Relaxed point defects in YVO4 (I41/amd)

Each is one defect in a periodic cell, named by the atoms that it adds and removes. Nearby atoms may have rearranged, and its site needn't be the most stable one. Unless it was free, the lattice is the bulk crystal's, which may come from another functional.

One O vacancy (O31V8Y8), loosely relaxed in r2SCAN:
47
Lattice="0 7.1293 -6.284 7.1293 0 -6.284 -7.1293 0 -6.284" pbc="T T T"
O -1.319 5.388 -16.055
O 1.309 5.391 -16.048
V -0.006 5.402 -14.946
O -3.556 6.649 -14.444
O 3.552 6.649 -14.444
O -0.006 4.06 -13.889
O -0.006 6.67 -13.798
Y -0.002 1.844 -13.423
V -3.562 5.334 -13.346
V 3.554 5.333 -13.347
O -4.887 5.345 -12.255
O 4.879 5.341 -12.256
O -2.247 5.332 -12.243
O 2.239 5.335 -12.246
Y -0.003 5.312 -11.783
O 0.001 3.05 -11.447
O -3.55 3.093 -10.688
O 3.539 3.094 -10.685
V 0 1.901 -10.157
Y -3.564 5.338 -10.206
Y 3.556 5.338 -10.205
O -1.317 5.37 -9.702
O 1.309 5.372 -9.7
O -1.348 1.726 -9.104
O 1.345 1.726 -9.101
Y -3.554 1.765 -8.638
Y 3.552 1.765 -8.638
V -0.004 5.387 -8.601
O -3.585 4.016 -8.16
O 3.576 4.017 -8.158
O -0.002 4.058 -7.514
O -0.008 6.691 -7.441
Y -0.003 1.778 -7.09
O -4.896 1.73 -6.599
O 4.893 1.734 -6.599
O -2.254 1.793 -6.578
O 2.25 1.787 -6.58
V -3.58 1.77 -5.495
V 3.576 1.769 -5.496
Y -0.005 5.319 -5.495
O -0.004 0.452 -5.032
O 0.004 3.104 -5.048
O 3.541 0.449 -4.402
O -3.544 0.45 -4.402
V -0.001 1.779 -3.956
O -1.317 1.789 -2.858
O 1.314 1.781 -2.855

One O vacancy (O63V16Y16, charge +1, atomic moments summing to 0.7 μB), loosely relaxed in r2SCAN:
95
Lattice="7.1293 -7.1293 6.284 7.1293 7.1293 6.284 -7.1293 -7.1293 6.284" pbc="T T T"
O -1.3 -1.686 2.793
O 1.301 -1.687 2.794
V 0 -1.727 3.922
Y 3.595 1.789 3.944
O 3.555 -3.097 4.402
O 3.557 -0.462 4.411
O -0.001 -3.064 4.989
O 0 -0.431 5.033
Y 0 -5.321 5.498
V 3.553 -1.781 5.504
O -4.927 -5.392 5.993
O 4.927 -5.392 5.993
O -2.267 -5.33 5.974
O 2.267 -5.333 5.973
O 2.253 1.797 5.985
O 4.892 1.792 5.975
O 2.239 -1.78 6.614
O 4.879 -1.785 6.589
V -3.586 -5.347 7.073
V 3.585 -5.347 7.073
Y 0 -1.755 7.091
Y 7.129 -1.79 7.051
V 3.574 1.791 7.077
Y 7.129 5.213 7.078
O 7.131 -4.119 7.429
O 0 -6.623 7.533
O 0.001 -3.99 7.535
O 7.131 3.07 7.535
O 7.129 0.442 7.553
O -3.564 -6.656 8.178
O 3.563 -6.656 8.178
O -3.585 -4.026 8.164
O 3.584 -4.026 8.164
O 3.571 0.472 8.172
O 3.582 3.109 8.174
Y -3.563 -8.905 8.641
Y 3.563 -8.904 8.641
V 0 -5.309 8.632
Y 3.564 -1.775 8.646
V 7.13 1.752 8.649
V 7.13 -5.225 8.728
O -1.318 -8.856 9.092
O 1.318 -8.855 9.092
O 5.816 -1.803 9.096
O 8.442 -1.803 9.096
O -1.309 -1.687 9.172
O 1.308 -1.686 9.172
O -1.312 -5.317 9.734
O 1.312 -5.316 9.734
O 5.814 1.771 9.741
O 8.445 1.771 9.741
O 5.793 -5.343 9.756
O 8.466 -5.343 9.757
V 0 -8.847 10.18
Y 3.535 -5.34 10.227
V 7.129 -1.77 10.198
Y 3.57 1.783 10.211
Y 10.689 1.782 10.211
V -0.001 -1.682 10.274
O 3.573 -10.225 10.686
O 3.573 -7.59 10.695
O 3.556 -3.092 10.684
O 10.702 -3.092 10.684
O 3.57 -0.458 10.691
O 10.689 -0.459 10.691
O -0.001 -10.174 11.268
O 0 -7.558 11.308
O -0.001 -3.059 11.299
O 7.129 -3.094 11.285
O 7.13 -0.448 11.296
O -0.001 -0.42 11.486
Y 0 -12.373 11.637
V 3.576 -8.91 11.789
Y 0 -5.334 11.775
Y 7.129 -5.326 11.82
V 3.556 -1.777 11.785
V 10.702 -1.777 11.785
O 2.238 -5.339 12.259
O 4.877 -5.332 12.269
O 2.249 -8.915 12.873
O 4.889 -8.908 12.898
O 2.235 -1.777 12.885
O 4.877 -1.777 12.877
O 9.381 -1.779 12.877
O 12.023 -1.776 12.885
Y 7.129 -1.737 13.329
V 3.556 -5.338 13.361
O 7.129 -6.634 13.815
O 7.13 -3.987 13.804
O 3.557 -6.658 14.456
O 3.548 -4.021 14.458
Y 3.564 -8.904 14.93
V 7.13 -5.306 14.886
O 5.813 -5.31 15.989
O 8.446 -5.309 15.989

One O vacancy (O31V8Y8, charge +2), loosely relaxed in HSE06:
47
Lattice="0 7.1293 -6.284 7.1293 0 -6.284 -7.1293 0 -6.284" pbc="T T T"
O -1.27 5.598 -16.121
O 1.277 5.56 -16.111
V -0.001 5.462 -14.974
O -3.564 6.647 -14.428
O 3.562 6.645 -14.429
O -0.011 4.12 -13.895
O 0.006 6.754 -13.896
Y -0.005 1.887 -13.539
V -3.537 5.328 -13.35
V 3.537 5.327 -13.35
O -4.865 5.289 -12.278
O 4.863 5.287 -12.275
O -2.23 5.347 -12.242
O 2.227 5.345 -12.244
Y -0.001 5.337 -11.767
O -0.007 2.794 -11.289
O -3.536 3.078 -10.681
O 3.526 3.077 -10.678
Y -3.554 5.344 -10.21
Y 3.554 5.345 -10.21
V -0.015 1.655 -10.09
O -1.289 5.376 -9.702
O 1.289 5.376 -9.703
O -1.295 1.831 -9.089
O 1.279 1.807 -9.102
Y -3.627 1.769 -8.615
Y 3.614 1.768 -8.618
V 0 5.405 -8.599
O -3.644 4.027 -8.173
O 3.647 4.029 -8.175
O 0.001 4.036 -7.576
O -0.001 6.669 -7.391
Y -0.004 1.805 -6.996
O -2.304 1.787 -6.588
O 2.295 1.791 -6.594
O -4.966 1.735 -6.547
O 4.958 1.73 -6.543
Y 0 5.178 -5.557
V -3.613 1.775 -5.486
V 3.601 1.774 -5.487
O -0.003 0.434 -5.052
O -0.008 3.049 -5.04
O -3.607 0.478 -4.381
O 3.594 0.479 -4.38
V -0.006 1.727 -3.966
O -1.304 1.753 -2.872
O 1.292 1.757 -2.872

One O vacancy (O31V8Y8, charge +1, atomic moments summing to 0.8 μB), loosely relaxed in HSE06:
47
Lattice="0 7.1293 -6.284 7.1293 0 -6.284 -7.1293 0 -6.284" pbc="T T T"
O -1.292 5.464 -16.099
O 1.287 5.465 -16.097
V -0.003 5.432 -14.979
O -3.555 6.635 -14.433
O 3.55 6.634 -14.434
O -0.002 4.088 -13.932
O -0.004 6.692 -13.845
Y -0.003 1.888 -13.503
V -3.552 5.324 -13.348
V 3.546 5.323 -13.348
O -4.877 5.311 -12.273
O 4.87 5.308 -12.271
O -2.247 5.332 -12.245
O 2.24 5.334 -12.246
Y -0.003 5.323 -11.798
O -0.003 3.021 -11.448
O -3.537 3.073 -10.683
O 3.529 3.074 -10.683
Y -3.56 5.334 -10.208
Y 3.554 5.334 -10.207
V -0.002 1.989 -10.086
O -1.3 5.382 -9.692
O 1.293 5.381 -9.692
O -1.336 1.809 -9.071
O 1.331 1.811 -9.069
Y -3.584 1.758 -8.616
Y 3.578 1.758 -8.616
V -0.003 5.412 -8.597
O -3.616 4.018 -8.161
O 3.61 4.018 -8.161
O -0.004 4.046 -7.572
O -0.004 6.673 -7.394
Y -0.003 1.764 -7.038
O -4.937 1.715 -6.562
O 4.932 1.715 -6.562
O -2.287 1.777 -6.564
O 2.282 1.775 -6.565
V -3.604 1.761 -5.482
V 3.598 1.76 -5.483
Y -0.004 5.19 -5.531
O -0.001 3.049 -5.062
O -0.003 0.433 -5.032
O -3.58 0.46 -4.385
O 3.576 0.459 -4.385
V -0.003 1.74 -3.965
O -1.304 1.767 -2.87
O 1.298 1.764 -2.87

One O vacancy (O31V8Y8), loosely relaxed in HSE06:
47
Lattice="0 7.1293 -6.284 7.1293 0 -6.284 -7.1293 0 -6.284" pbc="T T T"
O -1.305 5.412 -16.071
O 1.299 5.412 -16.067
V -0.004 5.418 -14.964
O -3.554 6.634 -14.436
O 3.55 6.634 -14.436
O -0.003 4.074 -13.931
O -0.005 6.661 -13.809
Y -0.003 1.868 -13.438
V -3.561 5.328 -13.346
V 3.554 5.327 -13.347
O -4.879 5.332 -12.263
O 2.247 5.33 -12.251
O 4.872 5.33 -12.264
O -2.254 5.327 -12.249
Y -0.003 5.303 -11.788
O -0.003 3.062 -11.487
O -3.539 3.081 -10.689
O 3.531 3.082 -10.688
Y -3.561 5.336 -10.206
Y 3.556 5.336 -10.206
V -0.002 1.988 -10.12
O -1.308 5.38 -9.689
O 1.302 5.381 -9.689
O -1.351 1.738 -9.072
O 1.346 1.738 -9.07
Y -3.543 1.758 -8.631
Y 3.537 1.758 -8.632
V -0.003 5.396 -8.599
O -3.591 4.021 -8.157
O 3.583 4.022 -8.155
O -0.002 4.069 -7.532
O -0.004 6.678 -7.428
Y -0.003 1.771 -7.095
O -4.897 1.723 -6.59
O 4.891 1.724 -6.591
O -2.267 1.79 -6.558
O 2.263 1.786 -6.558
V -3.589 1.764 -5.49
V 3.584 1.763 -5.49
Y -0.004 5.264 -5.506
O -0.004 0.45 -5.024
O -0.002 3.085 -5.049
O -3.55 0.452 -4.403
O 3.548 0.452 -4.403
V -0.003 1.767 -3.961
O -1.309 1.783 -2.867
O 1.302 1.778 -2.865

One interstitial H atom (HO32V8Y8, atomic moments summing to 0.9 μB), loosely relaxed in r2SCAN:
49
Lattice="0 7.1293 -6.284 7.1293 0 -6.284 -7.1293 0 -6.284" pbc="T T T"
O -1.326 5.429 -16.074
O 1.312 5.29 -16.047
V -0.014 5.361 -14.965
O -3.637 6.664 -14.451
O 3.524 6.661 -14.484
O -0.077 4.03 -13.898
O 0.039 6.652 -13.848
Y 0 1.811 -13.423
V -3.588 5.35 -13.359
V 3.548 5.357 -13.371
O -4.913 5.304 -12.271
O 2.233 5.323 -12.274
O -2.275 5.405 -12.258
O 4.863 5.396 -12.271
Y -0.018 5.327 -11.821
O -0.082 3.113 -11.446
O 0.433 0.43 -11.298
H 1.413 0.336 -11.188
O -3.516 3.093 -10.689
O 3.601 3.107 -10.683
V -0.045 1.914 -10.183
Y -3.571 5.33 -10.224
Y 3.543 5.348 -10.217
O -1.334 5.378 -9.757
O 1.297 5.307 -9.745
O -1.348 1.716 -9.028
O 1.303 1.874 -9.015
V -0.024 5.361 -8.653
Y -3.549 1.782 -8.644
Y 3.491 1.785 -8.632
O -3.536 4.035 -8.172
O 3.605 4.031 -8.165
O -0.071 4.042 -7.56
O -0.006 6.669 -7.543
Y 0.004 1.767 -7.086
O -2.255 1.711 -6.552
O 4.907 1.691 -6.585
O 2.26 1.792 -6.56
O -4.882 1.905 -6.639
V -3.597 1.809 -5.513
V 3.586 1.764 -5.491
Y -0.039 5.283 -5.531
O 0.018 0.437 -5.032
O -0.045 3.082 -5.048
O -3.828 0.461 -4.455
O 3.545 0.455 -4.389
V -0.023 1.76 -3.952
O -1.358 1.727 -2.876
O 1.301 1.794 -2.862

One interstitial H atom (HO64V16Y16, charge +1), loosely relaxed in r2SCAN:
97
Lattice="7.1293 -7.1293 6.284 7.1293 7.1293 6.284 -7.1293 -7.1293 6.284" pbc="T T T"
O 0.46 0.413 1.318
H 1.455 0.318 1.399
O 1.326 -1.844 2.828
O -1.3 -1.727 2.801
V 0.006 -1.779 3.919
Y 3.592 1.793 3.951
O 3.598 -3.105 4.41
O 3.558 -0.464 4.38
O -0.038 -3.091 5.023
O 0.06 -0.444 4.994
Y 0.02 -5.346 5.499
V 3.572 -1.776 5.493
O -2.243 -5.421 5.995
O 4.941 -5.415 6.016
O 2.281 -5.323 5.97
O -4.88 -5.218 5.959
O 2.253 1.782 5.972
O 4.887 1.773 5.967
O 2.254 -1.794 6.593
O 4.886 -1.759 6.59
V 3.591 -5.351 7.078
V -3.576 -5.326 7.059
Y 0.005 -1.781 7.068
Y 7.133 -1.774 7.065
V 3.571 1.781 7.071
Y 7.102 5.236 7.054
O 0.029 -6.661 7.535
O -0.003 -4.029 7.541
O 7.12 3.062 7.536
O 7.055 -4.048 7.554
O 7.148 0.443 7.55
O -3.844 -6.662 8.132
O 3.543 -6.661 8.179
O -3.498 -4.034 8.176
O 3.604 -4.033 8.174
O 3.567 0.467 8.168
O 3.586 3.101 8.165
Y -3.553 -8.932 8.642
Y 3.567 -8.91 8.645
V 0.001 -5.349 8.633
Y 3.564 -1.78 8.641
V 7.166 -5.288 8.694
V 7.14 1.755 8.65
O -1.313 -8.894 9.11
O 1.32 -8.922 9.114
O -1.317 -1.757 9.118
O 1.311 -1.779 9.122
O 5.811 -1.764 9.111
O 8.44 -1.827 9.116
O -1.329 -5.392 9.717
O 5.827 -5.438 9.7
O 1.31 -5.338 9.742
O 5.826 1.758 9.747
O 8.46 1.78 9.741
O 8.439 -5.129 9.77
V 0.004 -8.912 10.207
Y 3.536 -5.341 10.219
V -0.007 -1.774 10.218
V 7.123 -1.784 10.215
Y 3.584 1.789 10.199
Y 10.706 1.777 10.212
O 3.605 -10.223 10.681
O 3.555 -7.588 10.69
O 3.58 -3.091 10.689
O 10.711 -3.099 10.691
O 3.527 -0.452 10.695
O 10.671 -0.465 10.682
O -0.007 -10.23 11.31
O 0.017 -7.599 11.308
O -0.027 -3.115 11.294
O 7.074 -3.106 11.31
O -0.007 -0.472 11.345
O 7.155 -0.465 11.309
Y 0.017 -12.459 11.706
V 3.573 -8.908 11.784
Y 0 -5.365 11.78
Y 7.125 -5.343 11.836
V 3.552 -1.771 11.787
V 10.687 -1.779 11.783
O 4.879 -5.345 12.239
O 2.244 -5.337 12.26
O 2.254 -8.936 12.881
O 4.89 -8.889 12.88
O 2.226 -1.797 12.879
O 9.37 -1.799 12.878
O 12.005 -1.756 12.884
O 4.866 -1.74 12.891
Y 7.122 -1.776 13.348
V 3.568 -5.347 13.351
O 7.131 -6.662 13.821
O 7.128 -4.028 13.831
O 3.566 -6.664 14.446
O 3.58 -4.034 14.453
Y 3.562 -8.907 14.925
V 7.135 -5.349 14.919
O 5.823 -5.352 16.024
O 8.456 -5.35 16.012

N in place of one O atom (NO31V8Y8, charge +3), loosely relaxed in r2SCAN:
48
Lattice="0 7.1293 -6.284 7.1293 0 -6.284 -7.1293 0 -6.284" pbc="T T T"
O 1.328 5.451 -16.016
O -1.27 5.558 -16.05
V 0.017 5.475 -14.917
O -3.585 6.62 -14.448
O 3.634 6.576 -14.444
O -0.011 4.132 -13.875
O 0.054 6.795 -13.809
Y -0.09 1.922 -13.404
V 3.613 5.244 -13.363
V -3.561 5.299 -13.354
O 4.947 5.187 -12.258
O -4.903 5.262 -12.267
O 2.282 5.268 -12.279
O -2.239 5.352 -12.256
Y 0.026 5.503 -11.854
O -0.228 3.234 -11.435
O -3.628 3.02 -10.726
O 3.367 3.003 -10.61
N 0.673 0.973 -10.508
Y -3.549 5.272 -10.221
Y 3.606 5.296 -10.223
V -0.183 2.615 -9.868
O 1.328 5.632 -9.818
O -1.244 5.273 -9.739
O 1.365 1.427 -9.597
O -1.418 1.75 -9.186
O 5.803 1.94 -9.088
Y -3.681 1.697 -8.675
V 0.095 5.369 -8.704
Y 3.654 1.701 -8.594
O 0.299 3.61 -8.288
O -3.569 3.94 -8.202
O 3.61 3.986 -8.179
O -0.019 6.509 -7.418
Y -0.149 1.775 -6.889
O 2.189 1.73 -6.713
O 4.869 1.647 -6.557
O -2.405 1.817 -6.63
O -5.137 1.56 -6.324
V 3.475 1.706 -5.536
V -3.654 1.704 -5.446
Y 0.038 5.386 -5.388
O -0.006 3.183 -5.085
O -0.108 0.571 -4.942
O -3.448 0.411 -4.357
O 3.446 0.412 -4.422
V -0.023 1.911 -3.895
O 1.248 1.844 -2.762

N in place of one O atom (NO31V8Y8, charge +2, atomic moments summing to 0.7 μB), loosely relaxed in r2SCAN:
48
Lattice="0 7.1293 -6.284 7.1293 0 -6.284 -7.1293 0 -6.284" pbc="T T T"
O 1.351 5.335 -15.962
O -1.268 5.486 -16.006
V 0.028 5.424 -14.884
O 3.637 6.619 -14.456
O -3.578 6.637 -14.438
O -0.022 4.089 -13.832
O 0.046 6.736 -13.771
Y -0.072 1.887 -13.408
V 3.637 5.301 -13.358
V -3.563 5.317 -13.346
O 2.294 5.302 -12.292
O -2.238 5.357 -12.253
O -4.893 5.291 -12.244
O 4.959 5.28 -12.235
Y 0.024 5.47 -11.825
O -0.218 3.203 -11.41
O -3.627 3.061 -10.73
O 3.392 3.056 -10.649
N 0.568 0.775 -10.472
Y -3.532 5.305 -10.214
Y 3.609 5.328 -10.219
V -0.169 2.438 -9.902
O 1.338 5.617 -9.827
O -1.241 5.375 -9.725
O 1.29 1.28 -9.49
O -1.491 1.787 -9.132
O 5.766 1.918 -9.092
V 0.109 5.324 -8.71
Y -3.711 1.741 -8.634
Y 3.577 1.729 -8.631
O 0.316 3.564 -8.358
O -3.505 3.99 -8.184
O 3.584 4.004 -8.173
O 0.033 6.46 -7.409
Y -0.107 1.754 -6.941
O 2.197 1.752 -6.694
O -5.007 1.696 -6.568
O 4.87 1.662 -6.559
O -2.341 1.831 -6.585
V 3.489 1.735 -5.524
V -3.659 1.755 -5.486
Y 0.059 5.436 -5.338
O -0.038 3.197 -5.121
O -0.105 0.57 -4.963
O -3.526 0.436 -4.406
O 3.451 0.44 -4.409
V -0.074 1.922 -3.931
O 1.217 1.873 -2.824

N in place of one O atom (NO63V16Y16, charge -1), loosely relaxed in r2SCAN:
96
Lattice="7.1293 -7.1293 6.284 7.1293 7.1293 6.284 -7.1293 -7.1293 6.284" pbc="T T T"
O -1.329 -1.822 2.851
O 1.329 -1.823 2.851
V 0 -1.792 3.931
Y 3.526 1.78 3.925
O 3.57 -3.1 4.404
O 3.568 -0.466 4.404
O -0.001 -3.107 5.032
O 0.001 -0.486 5.045
Y 0 -5.345 5.501
V 3.565 -1.783 5.5
O -4.853 -5.334 5.951
O -2.234 -5.346 5.977
O 2.236 -5.345 5.977
O 4.854 -5.335 5.952
O 2.247 1.779 6.004
O 4.883 1.783 5.973
O 2.249 -1.783 6.598
O 4.882 -1.778 6.597
V -3.556 -5.346 7.069
V 3.557 -5.346 7.069
Y 0 -1.781 7.069
Y 7.129 -1.802 7.069
V 3.574 1.782 7.079
Y 7.129 5.391 7.081
O 0.001 -6.665 7.547
O 0.001 -4.027 7.549
O 7.129 -3.992 7.484
O 7.129 0.464 7.545
O 7.13 3.099 7.547
N 7.131 -6.641 7.598
O -3.558 -6.67 8.158
O 3.555 -6.67 8.158
O -3.56 -4.025 8.163
O 3.562 -4.025 8.163
O 3.574 0.461 8.175
O 3.572 3.102 8.175
Y -3.568 -8.909 8.642
Y 3.568 -8.909 8.642
V 0 -5.346 8.647
V 7.13 -5.326 8.636
Y 3.565 -1.784 8.643
V 7.13 1.783 8.638
O -1.32 -8.899 9.106
O 1.321 -8.899 9.106
O -1.32 -1.784 9.111
O 1.321 -1.784 9.112
O 5.807 -1.774 9.122
O 8.451 -1.774 9.122
O -1.321 -5.346 9.737
O 1.321 -5.344 9.738
O 5.812 1.782 9.739
O 8.448 1.783 9.739
O 5.791 -5.355 9.794
O 8.468 -5.351 9.796
V 0 -8.895 10.203
Y 3.603 -5.349 10.209
V 0 -1.784 10.21
V 7.129 -1.775 10.214
Y 3.565 1.783 10.216
Y 10.694 1.783 10.216
O 3.56 -10.229 10.688
O 3.562 -7.596 10.689
O 3.564 -3.1 10.687
O 10.696 -3.1 10.687
O 3.564 -0.465 10.689
O 10.696 -0.465 10.689
O 0 -10.219 11.277
O 0.001 -7.585 11.308
O -0.001 -3.097 11.309
O 7.128 -3.085 11.317
O 0.001 -0.458 11.285
O 7.13 -0.457 11.31
Y 7.129 -5.352 11.74
V 3.564 -8.913 11.784
Y 0 -5.342 11.783
V 3.566 -1.784 11.784
V 10.693 -1.784 11.784
Y 0.001 -12.471 11.857
O 2.247 -5.347 12.258
O 4.882 -5.349 12.288
O 2.248 -8.909 12.881
O 4.881 -8.911 12.882
O 2.251 -1.791 12.881
O 4.884 -1.786 12.88
O 9.375 -1.787 12.879
O 12.008 -1.789 12.882
V 3.555 -5.348 13.363
Y 7.129 -1.782 13.351
O 7.129 -6.668 13.835
O 7.13 -4.024 13.83
O 3.554 -6.668 14.459
O 3.558 -4.027 14.459
Y 3.564 -8.914 14.927
V 7.13 -5.345 14.928
O 5.806 -5.345 16.016
O 8.453 -5.344 16.016

N in place of one O atom (NO63V16Y16, charge +1), loosely relaxed in r2SCAN:
96
Lattice="7.1293 -7.1293 6.284 7.1293 7.1293 6.284 -7.1293 -7.1293 6.284" pbc="T T T"
O 1.276 -1.644 2.782
O -1.349 -1.825 2.851
V -0.016 -1.748 3.919
Y 3.52 1.747 3.902
O 3.59 -3.16 4.392
O 3.556 -0.508 4.399
O 0.077 -3.08 4.997
O -0.081 -0.442 5.036
Y 0.069 -5.322 5.505
V 3.571 -1.833 5.489
O -4.823 -5.415 5.947
O 2.574 -5.413 5.93
O 2.2 1.743 5.929
O 4.834 1.769 5.944
O -2.183 -5.345 5.978
O 2.256 -1.827 6.588
O 4.883 -1.831 6.594
O 5.413 -5.927 6.675
V 3.518 1.744 7.037
Y 7.093 5.37 7.042
V -3.508 -5.373 7.06
Y 0.003 -1.763 7.063
Y 7.136 -1.715 7.061
V 3.702 -5.498 7.205
N 6.507 -6.52 7.425
O 0.068 -6.63 7.537
O 0.045 -4.012 7.51
O 7.191 -3.929 7.528
O 7.083 0.517 7.539
O 7.117 3.138 7.546
O 3.556 0.431 8.138
O 3.525 3.053 8.142
O -3.513 -6.687 8.155
O -3.58 -4.062 8.159
O 3.642 -4.11 8.164
O 3.363 -6.711 8.311
Y -3.582 -8.924 8.631
V -0.007 -5.311 8.632
V 6.996 -5.221 8.639
Y 3.573 -1.801 8.635
V 7.113 1.822 8.641
Y 3.538 -8.999 8.659
O -1.334 -8.869 9.101
O 1.298 -8.896 9.105
O -1.309 -1.753 9.111
O 1.327 -1.771 9.095
O 5.82 -1.759 9.119
O 8.459 -1.706 9.115
O 8.36 -5.523 9.619
O -1.346 -5.317 9.704
O 5.815 1.827 9.749
O 8.438 1.788 9.749
O 1.285 -5.273 9.753
O 5.743 -5.089 9.803
Y 10.652 1.743 10.082
V -0.019 -8.861 10.199
V 0.015 -1.746 10.2
V 7.144 -1.746 10.211
Y 3.589 1.752 10.183
Y 3.506 -5.352 10.283
O 3.528 -10.27 10.678
O 3.591 -7.623 10.724
O 3.512 -3.102 10.676
O 10.651 -3.122 10.673
O 3.579 -0.474 10.671
O 10.755 -0.474 10.692
O -0.015 -10.178 11.296
O -0.009 -7.542 11.296
O -0.02 -3.057 11.311
O 7.188 -3.075 11.3
O 0.05 -0.419 11.285
O 7.124 -0.432 11.317
Y 0.16 -12.386 11.725
V 3.569 -8.956 11.79
Y -0.057 -5.301 11.769
Y 7.09 -5.324 11.781
V 3.548 -1.784 11.776
V 10.682 -1.805 11.776
O 2.197 -5.37 12.256
O 4.844 -5.362 12.263
O 4.886 -8.982 12.888
O 2.252 -8.925 12.885
O 2.23 -1.757 12.873
O 4.869 -1.813 12.867
O 9.366 -1.773 12.871
O 11.98 -1.834 12.897
V 3.521 -5.37 13.336
Y 7.118 -1.753 13.345
O 7.06 -4.013 13.834
O 7.064 -6.638 13.852
O 3.544 -6.69 14.432
O 3.523 -4.049 14.428
Y 3.577 -8.948 14.923
V 7.073 -5.32 14.937
O 8.448 -5.309 15.965
O 5.805 -5.308 16.132

N in place of one O atom (NO63V16Y16, atomic moments summing to 0.7 μB), relaxed in r2SCAN:
96
Lattice="7.1293 -7.1293 6.284 7.1293 7.1293 6.284 -7.1293 -7.1293 6.284" pbc="T T T"
O -1.322 -1.813 2.83
O 1.323 -1.814 2.831
V 0 -1.777 3.919
Y 3.574 1.788 3.931
O 3.573 -3.101 4.402
O 3.559 -0.462 4.4
O -0.002 -3.09 5.022
O 0.001 -0.454 5.016
Y -0.001 -5.337 5.498
V 3.563 -1.78 5.497
O -4.888 -5.362 5.985
O 4.887 -5.362 5.985
O -2.249 -5.343 5.972
O 2.247 -5.344 5.972
O 2.249 1.784 5.977
O 4.884 1.784 5.971
O 2.246 -1.78 6.593
O 4.879 -1.773 6.593
V -3.563 -5.346 7.073
V 3.561 -5.346 7.073
Y 0 -1.774 7.064
Y 7.129 -1.781 7.057
V 3.567 1.784 7.071
Y 7.129 5.285 7.053
O -0.001 -6.654 7.54
O 0 -4.02 7.54
O 7.13 -3.981 7.496
O 7.129 0.454 7.545
O 7.129 3.073 7.538
N 7.129 -6.682 7.615
O -3.564 -6.661 8.171
O 3.56 -6.661 8.171
O -3.56 -4.025 8.164
O 3.559 -4.025 8.163
O 3.563 0.468 8.167
O 3.567 3.102 8.167
Y -3.566 -8.91 8.639
Y 3.566 -8.91 8.639
V -0.001 -5.338 8.637
Y 3.564 -1.779 8.638
V 7.129 1.765 8.644
V 7.129 -5.252 8.672
O -1.319 -8.894 9.1
O 1.319 -8.893 9.1
O -1.319 -1.772 9.108
O 1.319 -1.771 9.108
O 5.809 -1.773 9.117
O 8.449 -1.772 9.117
O -1.318 -5.342 9.734
O 1.316 -5.34 9.734
O 5.795 -5.291 9.742
O 8.462 -5.288 9.745
O 5.81 1.775 9.739
O 8.447 1.776 9.739
V 0 -8.89 10.195
Y 3.554 -5.341 10.214
V 0 -1.775 10.204
V 7.129 -1.772 10.209
Y 3.564 1.783 10.213
Y 10.694 1.782 10.213
O 3.556 -10.23 10.686
O 3.57 -7.591 10.684
O 3.559 -3.095 10.684
O 10.699 -3.096 10.685
O 3.564 -0.461 10.684
O 10.695 -0.461 10.684
O -0.001 -10.212 11.277
O 0 -7.58 11.301
O -0.001 -3.106 11.295
O 7.128 -3.094 11.305
O 0 -0.463 11.299
O 7.129 -0.455 11.307
Y -0.001 -12.448 11.791
V 3.566 -8.909 11.781
Y -0.001 -5.35 11.779
Y 7.129 -5.343 11.797
V 3.563 -1.778 11.78
V 10.695 -1.778 11.78
O 2.245 -5.345 12.255
O 4.88 -5.344 12.26
O 2.25 -8.903 12.877
O 4.883 -8.908 12.877
O 2.245 -1.777 12.879
O 4.881 -1.778 12.876
O 9.377 -1.78 12.876
O 12.013 -1.775 12.879
Y 7.129 -1.772 13.344
V 3.562 -5.345 13.355
O 7.129 -6.655 13.831
O 7.13 -4.022 13.829
O 3.563 -6.662 14.451
O 3.562 -4.028 14.451
Y 3.565 -8.909 14.922
V 7.129 -5.338 14.929
O 5.808 -5.336 16.021
O 8.449 -5.334 16.021

One V vacancy (O48V11Y12, net moment 1 μB), relaxed in r2SCAN:
71
Lattice="-7.1293 7.1293 0 3.5647 -3.5647 -9.4261 -17.8233 3.5647 3.142" pbc="T T T"
V 0.03 -1.792 -8.634
Y -3.575 1.617 -8.598
O -3.566 -0.533 -8.168
O -7.175 -0.467 -7.587
O -0.013 -0.472 -7.567
O -7.14 4.02 -7.562
Y -7.143 1.797 -7.072
V -10.707 5.283 -7.055
O -12.028 1.772 -6.633
O -9.395 1.755 -6.591
O -4.874 1.827 -6.609
O -2.27 1.821 -6.629
O -19.161 5.34 -5.985
O -16.526 5.334 -5.992
O -12.039 5.295 -5.987
O -9.414 5.306 -5.973
Y 0.127 -1.777 -5.47
V -10.719 1.775 -5.524
V -3.563 1.798 -5.5
Y -14.281 5.392 -5.496
O -7.115 0.464 -5.041
O -7.174 3.08 -4.985
O -14.095 2.711 -4.881
O -10.729 0.479 -4.413
O -3.58 0.465 -4.438
O -10.677 3.092 -4.437
O -3.503 3.072 -4.393
O -13.368 1.788 -4.229
Y -17.826 5.335 -3.975
V -7.133 1.769 -3.921
Y -10.693 5.346 -3.929
O -15.57 5.325 -3.486
O -12.955 5.34 -3.478
O -8.478 5.439 -3.361
O -5.86 5.467 -3.207
O -12.979 2.146 -2.992
O -8.437 1.757 -2.814
O -5.812 1.8 -2.843
O -15.677 1.711 -2.577
Y -10.658 1.801 -2.377
V -14.263 5.34 -2.376
Y -3.56 1.787 -2.349
V -7.211 5.428 -2.227
O -10.694 4.037 -1.882
O -17.852 4.069 -1.913
O -17.841 6.685 -1.921
O -10.709 6.661 -1.868
O -14.266 6.669 -1.309
O -7.203 4.035 -1.227
O -14.251 4.077 -1.245
O -7.199 6.682 -0.996
Y -14.423 1.796 -0.947
Y -7.113 1.763 -0.777
V -10.698 5.346 -0.783
V -17.838 5.371 -0.841
O -12.015 1.776 -0.388
O -9.404 1.753 -0.276
O -4.849 1.771 -0.311
O -2.199 1.773 -0.291
O -19.134 5.348 0.28
O -9.393 5.332 0.321
O -16.527 5.36 0.262
O -12.011 5.35 0.303
Y -14.259 5.318 0.762
V -17.884 8.902 0.763
O -14.268 3.102 1.281
O -21.414 7.58 1.268
O -14.252 7.552 1.259
O -17.892 7.619 1.938
Y -17.825 5.386 2.227
V -21.412 8.902 2.328
